Relaxed point defects in ZrGe2O6 (C2/c)

Each is one defect in a periodic cell, named by the atoms that it adds and removes. Nearby atoms may have rearranged, and its site needn't be the most stable one. Unless it was free, the lattice is the bulk crystal's, which may come from another functional.

One Zr vacancy (Ge16O48Zr7, net moment 2 μB), relaxed in r2SCAN:
71
Lattice="-10.2393 0 0.1081 -1.8237 9.3569 5.3579 0 18.7137 0" pbc="T T T"
O -1.428 4.883 0.259
O -1.383 14.135 0.274
O -4.171 4.285 0.749
O -9.343 8.603 0.832
O -4.03 13.461 0.819
O -9.049 18.149 0.83
Ge -7.619 8.828 0.996
O -6.69 7.354 1.113
O -3.727 6.729 1.225
O -9.045 11.458 1.215
Ge -2.744 5.163 1.319
Ge -3.338 8.514 1.336
O -3.961 16.255 1.291
Ge -3.309 17.881 1.341
Ge -7.395 17.972 1.274
Zr -5.735 5.675 1.365
Zr -10.649 10.276 1.429
Ge -8.572 13.108 1.447
Ge -2.367 13.262 1.413
Zr -5.521 15.051 1.42
O -1.865 11.62 1.465
O -6.955 16.335 1.641
O -1.936 20.987 1.551
Ge -8.663 3.682 1.691
O -1.723 8.666 1.955
O -6.956 13.424 2.114
O -1.728 17.937 2.083
O -6.984 4.165 2.169
O -9.086 20.76 2.159
O -4.401 18.836 2.347
O -4.541 9.239 2.352
O -7.309 9.578 2.545
O -9.646 4.816 2.555
O -9.754 13.722 2.592
O -1.596 20.872 2.701
O -7.163 18.861 2.783
O -2.245 13.969 3.005
O -2.334 23.625 2.965
O -10.054 9.881 3.421
O -5.037 14.553 3.441
O -5.034 24.079 3.421
Ge -8.385 19.85 3.523
Ge -8.364 10.036 3.895
Ge -4.292 10.029 3.934
O -5.012 11.627 3.858
Ge -3.384 14.847 3.967
Zr -1.361 17.53 3.991
Ge -4.361 19.388 3.989
O -4.876 21.056 3.966
O -10.125 7.062 4.075
Zr -6.425 12.931 4.103
O -7.938 11.68 4.241
Ge -9.753 14.344 4.21
O -10.436 15.932 4.187
O -3.049 16.523 4.154
Zr -6.286 22.41 4.195
Ge -9.538 24.18 4.183
Ge -3.421 24.371 4.159
Zr -11.566 8.522 4.341
O -2.624 10.078 4.315
O -2.953 26.004 4.314
O -7.725 21.101 4.504
O -9.392 18.824 4.603
O -2.723 19.2 4.657
O -8.076 14.411 4.823
O -7.856 23.958 4.781
O -5.272 9.164 5.092
O -5.41 18.472 5.077
O -10.604 13.27 5.33
O -10.546 23.244 5.265
O -8.113 27.83 5.355
